Relaxed structures: I-4 ZnGa2Te4(100) on Fd-3m Si(100)

2 cells of ZnGa2Te4(100) on 9 of Si(100), with [001] along [011]; the film is strained by −2.5% and −3.6% in the plane and +2.9% along its normal. The learned potential PET-MAD placed the film on the substrate, for up to three pairs of terminations. DFT then relaxed up to 6 Å on each side of the interface, with the rest of the substrate held and the rest of the film rigid, and the same atoms of each slab alone.

The interface (32 Ga, 18 H, 153 Si, 64 Te and 16 Zn atoms), relaxed in r2SCAN+rVV10:
283
Lattice="11.5209 0 0 0 11.5209 0 0 0 64" pbc="T T F"
H 1.923 1.66 7.605
H 5.763 1.66 7.605
H 9.603 1.66 7.605
H 1.923 5.5 7.605
H 5.763 5.5 7.605
H 9.603 5.5 7.605
H 1.923 9.34 7.605
H 5.763 9.34 7.605
H 9.603 9.34 7.605
H 1.915 3.691 8.755
H 5.755 3.691 8.755
H 9.595 3.691 8.755
H 1.915 7.531 8.755
H 5.755 7.531 8.755
H 9.595 7.531 8.755
H 1.915 11.371 8.755
H 5.755 11.371 8.755
H 9.595 11.371 8.755
Si 1.92 2.223 8.979
Si 5.76 2.223 8.979
Si 9.6 2.223 8.979
Si 1.92 6.063 8.979
Si 5.76 6.063 8.979
Si 9.6 6.063 8.979
Si 1.92 9.904 8.979
Si 5.76 9.904 8.979
Si 9.6 9.904 8.979
Si 3.839 1.896 10.27
Si 7.679 1.896 10.27
Si 11.52 1.896 10.27
Si 3.839 5.736 10.27
Si 7.679 5.736 10.27
Si 11.52 5.736 10.27
Si 3.839 9.576 10.27
Si 7.679 9.576 10.27
Si 11.52 9.576 10.27
Si 0 3.818 11.627
Si 3.841 3.818 11.627
Si 7.681 3.818 11.627
Si 0 7.658 11.627
Si 3.841 7.658 11.627
Si 7.681 7.658 11.627
Si 0 11.498 11.627
Si 3.841 11.498 11.627
Si 7.681 11.498 11.627
Si 1.92 0.002 12.983
Si 5.76 0.002 12.983
Si 9.6 0.002 12.983
Si 1.92 3.842 12.983
Si 5.76 3.842 12.983
Si 9.6 3.842 12.983
Si 1.92 7.683 12.983
Si 5.76 7.683 12.983
Si 9.6 7.683 12.983
Si 1.92 1.92 14.337
Si 5.76 1.92 14.337
Si 9.601 1.92 14.337
Si 1.92 5.76 14.337
Si 5.76 5.76 14.337
Si 9.601 5.76 14.337
Si 1.92 9.601 14.337
Si 5.76 9.601 14.337
Si 9.601 9.601 14.337
Si 0 1.92 15.695
Si 3.84 1.92 15.695
Si 7.681 1.92 15.695
Si 0 5.76 15.695
Si 3.84 5.76 15.695
Si 7.681 5.76 15.695
Si 0 9.601 15.695
Si 3.84 9.601 15.695
Si 7.681 9.601 15.695
Si 0 0 17.053
Si 3.84 0 17.053
Si 7.681 0 17.053
Si 0 3.84 17.053
Si 3.84 3.84 17.053
Si 7.681 3.84 17.053
Si 0 7.681 17.053
Si 3.84 7.681 17.053
Si 7.681 7.681 17.053
Si 1.92 0 18.411
Si 5.76 0 18.411
Si 9.601 0 18.411
Si 1.92 3.84 18.411
Si 5.76 3.84 18.411
Si 9.601 3.84 18.411
Si 1.92 7.681 18.411
Si 5.76 7.681 18.411
Si 9.601 7.681 18.411
Si 1.92 1.92 19.768
Si 5.76 1.92 19.768
Si 9.601 1.92 19.768
Si 1.92 5.76 19.768
Si 5.76 5.76 19.768
Si 9.601 5.76 19.768
Si 1.92 9.601 19.768
Si 5.76 9.601 19.768
Si 9.601 9.601 19.768
Si 0 1.92 21.126
Si 3.84 1.92 21.126
Si 7.681 1.92 21.126
Si 0 5.76 21.126
Si 3.84 5.76 21.126
Si 7.681 5.76 21.126
Si 0 9.601 21.126
Si 3.84 9.601 21.126
Si 7.681 9.601 21.126
Si 0 0 22.484
Si 3.84 0 22.484
Si 7.681 0 22.484
Si 0 3.84 22.484
Si 3.84 3.84 22.484
Si 7.681 3.84 22.484
Si 0 7.681 22.484
Si 3.84 7.681 22.484
Si 7.681 7.681 22.484
Si 1.92 0 23.842
Si 5.76 0 23.842
Si 9.601 0 23.842
Si 1.92 3.84 23.842
Si 5.76 3.84 23.842
Si 9.601 3.84 23.842
Si 1.92 7.681 23.842
Si 5.76 7.681 23.842
Si 9.601 7.681 23.842
Si 1.92 1.92 25.199
Si 5.76 1.92 25.199
Si 9.601 1.92 25.199
Si 1.92 5.76 25.199
Si 5.76 5.76 25.199
Si 9.601 5.76 25.199
Si 1.92 9.601 25.199
Si 5.76 9.601 25.199
Si 9.601 9.601 25.199
Si 7.685 2.005 26.464
Si 7.702 5.743 26.478
Si 7.685 9.581 26.467
Si 3.839 1.887 26.566
Si 11.512 1.934 26.645
Si 11.503 5.748 26.641
Si 3.841 5.754 26.559
Si 3.829 9.588 26.585
Si 11.509 9.605 26.65
Si 7.664 0.045 27.647
Si 7.679 7.652 27.765
Si 3.865 3.818 27.889
Si 7.76 3.877 27.853
Si 3.838 7.66 27.951
Si 3.761 11.499 27.976
Si 11.498 0.013 28.071
Si 11.437 3.845 28.088
Si 11.504 7.67 28.064
Si 5.856 3.942 29.144
Si 5.842 11.511 29.054
Si 9.383 0.111 29.19
Si 5.846 7.588 29.189
Si 1.979 3.838 29.275
Si 9.442 7.641 29.288
Si 1.972 7.594 29.411
Si 9.448 3.908 29.548
Si 1.917 11.45 29.524
Si 6.343 1.928 30.231
Si 6.405 9.597 30.273
Si 8.861 9.652 30.33
Si 8.719 1.875 30.705
Si 2.091 1.978 30.726
Si 2.309 5.666 30.739
Si 6.174 5.757 30.669
Si 8.614 5.904 30.699
Si 2.273 9.457 30.849
Te 0.075 4.81 31.735
Te 4.373 2.248 31.832
Te 10.799 10.467 31.787
Te 4.617 9.457 32.054
Zn 4.285 5.429 32.219
Ga 9.383 0.896 32.937
Ga 9.627 6.2 32.931
Ga 1.312 2.848 32.954
Ga 1.204 9.107 33.067
Zn 4.296 0.144 33.491
Te 2.82 4.545 34.397
Te 8.268 10.376 34.394
Te 8.339 4.522 34.514
Te 11.368 7.392 34.535
Te 11.277 1.594 34.614
Te 5.584 7.415 34.557
Te 5.878 1.761 34.782
Te 2.433 10.564 34.932
Ga 4.171 8.917 36.147
Zn 9.916 8.995 36.079
Ga 4.165 3.19 36.175
Zn 9.923 3.238 36.174
Ga 7.026 6.078 36.203
Ga 7.175 0.186 36.304
Te 2.631 1.608 37.622
Te 11.481 4.732 37.639
Te 2.631 7.368 37.622
Te 11.481 10.492 37.639
Te 8.39 1.853 37.827
Te 5.72 4.492 37.8
Te 8.39 7.613 37.827
Te 5.72 10.252 37.8
Zn 4.192 0.288 39.262
Ga 9.922 0.289 39.26
Ga 1.305 3.172 39.259
Zn 4.192 6.049 39.262
Ga 9.922 6.049 39.26
Ga 1.305 8.933 39.259
Te 5.721 1.851 40.715
Te 8.392 4.488 40.698
Te 5.721 7.612 40.715
Te 8.392 10.249 40.698
Te 11.481 1.612 40.876
Te 2.629 4.733 40.903
Te 11.481 7.372 40.876
Te 2.629 10.494 40.903
Ga 7.065 0.292 42.335
Ga 4.162 3.169 42.336
Zn 9.953 3.168 42.338
Ga 7.065 6.053 42.335
Ga 4.162 8.93 42.336
Zn 9.953 8.929 42.338
Te 2.631 1.608 43.773
Te 11.481 4.732 43.791
Te 2.631 7.368 43.773
Te 11.481 10.492 43.791
Te 8.39 1.853 43.979
Te 5.72 4.492 43.952
Te 8.39 7.613 43.979
Te 5.72 10.252 43.952
Zn 4.192 0.288 45.414
Ga 9.922 0.289 45.412
Ga 1.305 3.172 45.41
Zn 4.192 6.049 45.414
Ga 9.922 6.049 45.412
Ga 1.305 8.933 45.41
Te 8.392 4.488 46.849
Te 8.392 10.249 46.849
Te 5.721 1.851 46.867
Te 5.721 7.612 46.867
Te 11.481 1.612 47.028
Te 11.481 7.372 47.028
Te 2.629 4.733 47.055
Te 2.629 10.494 47.055
Ga 7.065 0.292 48.486
Ga 4.162 3.169 48.488
Zn 9.953 3.168 48.49
Ga 7.065 6.053 48.486
Ga 4.162 8.93 48.488
Zn 9.953 8.929 48.49
Te 2.631 1.608 49.925
Te 11.481 4.732 49.943
Te 2.631 7.368 49.925
Te 11.481 10.492 49.943
Te 8.39 1.853 50.131
Te 5.72 4.492 50.103
Te 8.39 7.613 50.131
Te 5.72 10.252 50.103
Ga 1.293 3.163 51.546
Ga 1.293 8.924 51.546
Zn 4.165 0.282 51.574
Ga 9.929 0.281 51.571
Zn 4.165 6.043 51.574
Ga 9.929 6.042 51.571
Te 5.825 1.736 52.995
Te 8.3 4.565 52.981
Te 5.825 7.496 52.995
Te 8.3 10.325 52.981
Te 11.511 1.605 53.194
Te 2.575 4.72 53.243
Te 11.511 7.366 53.194
Te 2.575 10.48 53.243
Ga 4.584 3.515 54.302
Ga 4.584 9.275 54.302
Zn 9.518 2.794 54.377
Zn 9.518 8.554 54.377
Ga 7.142 0.305 54.889
Ga 7.142 6.065 54.889
Te 5.494 4.662 56.334
Te 5.494 10.422 56.334
Te 8.669 1.634 56.422
Te 8.669 7.394 56.422

The strained slab of I-4 ZnGa2Te4(100) alone (32 Ga, 64 Te and 16 Zn atoms), relaxed in r2SCAN+rVV10:
112
Lattice="11.5209 0 0 0 11.5209 0 0 0 38.4" pbc="T T F"
Te 2.907 1.83 6.655
Te 11.213 4.54 6.746
Te 2.907 7.591 6.655
Te 11.214 10.3 6.746
Ga 1.365 3.152 8.171
Ga 1.366 8.912 8.172
Zn 3.725 0.635 8.695
Zn 3.725 6.395 8.695
Ga 10.338 5.704 8.776
Ga 10.338 11.465 8.776
Te 8.319 4.507 9.834
Te 8.319 10.267 9.834
Te 5.719 1.845 9.879
Te 5.72 7.606 9.879
Te 0.041 1.732 10.068
Te 2.502 4.643 10.101
Te 0.04 7.493 10.068
Te 2.503 10.404 10.102
Ga 7.034 0.302 11.53
Ga 4.144 3.182 11.501
Zn 9.903 3.17 11.506
Ga 7.034 6.063 11.53
Ga 4.145 8.942 11.501
Zn 9.903 8.93 11.506
Te 2.611 1.607 12.95
Te 11.461 4.731 12.968
Te 2.611 7.368 12.95
Te 11.461 10.492 12.968
Te 5.7 4.492 13.129
Te 5.7 10.252 13.129
Te 8.369 1.853 13.156
Te 8.369 7.613 13.156
Zn 4.172 0.288 14.591
Ga 9.902 0.288 14.589
Ga 1.285 3.172 14.587
Zn 4.172 6.048 14.591
Ga 9.902 6.049 14.589
Ga 1.285 8.932 14.587
Te 5.7 1.851 16.044
Te 8.371 4.488 16.026
Te 5.7 7.612 16.044
Te 8.371 10.248 16.026
Te 11.46 1.611 16.204
Te 2.609 4.733 16.232
Te 11.46 7.372 16.204
Te 2.609 10.493 16.232
Ga 7.045 0.292 17.663
Ga 4.142 3.169 17.665
Zn 9.932 3.168 17.666
Ga 7.045 6.052 17.663
Ga 4.142 8.929 17.665
Zn 9.932 8.928 17.666
Te 2.611 1.607 19.102
Te 11.461 4.731 19.12
Te 2.611 7.368 19.102
Te 11.461 10.492 19.12
Te 8.369 1.853 19.308
Te 5.7 4.492 19.28
Te 8.369 7.613 19.308
Te 5.7 10.252 19.28
Zn 4.172 0.288 20.742
Ga 9.902 0.288 20.74
Ga 1.285 3.172 20.739
Zn 4.172 6.048 20.742
Ga 9.902 6.049 20.74
Ga 1.285 8.932 20.739
Te 5.7 1.851 22.195
Te 8.371 4.488 22.178
Te 5.7 7.612 22.195
Te 8.371 10.248 22.178
Te 11.46 1.611 22.356
Te 2.609 4.733 22.383
Te 11.46 7.372 22.356
Te 2.609 10.493 22.383
Ga 7.045 0.292 23.815
Ga 4.142 3.169 23.816
Zn 9.932 3.168 23.818
Ga 7.045 6.052 23.815
Ga 4.142 8.929 23.816
Zn 9.932 8.928 23.818
Te 2.611 1.607 25.254
Te 11.461 4.731 25.271
Te 2.611 7.368 25.254
Te 11.461 10.492 25.271
Te 5.7 4.492 25.432
Te 5.7 10.252 25.432
Te 8.369 1.853 25.459
Te 8.369 7.613 25.459
Zn 4.145 0.282 26.902
Ga 9.909 0.281 26.899
Ga 1.273 3.163 26.875
Zn 4.145 6.042 26.902
Ga 9.909 6.041 26.899
Ga 1.273 8.923 26.875
Te 5.805 1.735 28.323
Te 8.28 4.564 28.31
Te 5.805 7.496 28.323
Te 8.28 10.325 28.31
Te 11.491 1.605 28.523
Te 11.491 7.365 28.523
Te 2.555 4.719 28.571
Te 2.555 10.48 28.571
Ga 4.564 3.514 29.631
Ga 4.564 9.274 29.631
Zn 9.498 2.794 29.705
Zn 9.498 8.554 29.705
Ga 7.122 0.304 30.218
Ga 7.122 6.065 30.218
Te 5.474 4.662 31.662
Te 5.474 10.422 31.662
Te 8.649 1.634 31.75
Te 8.649 7.394 31.75
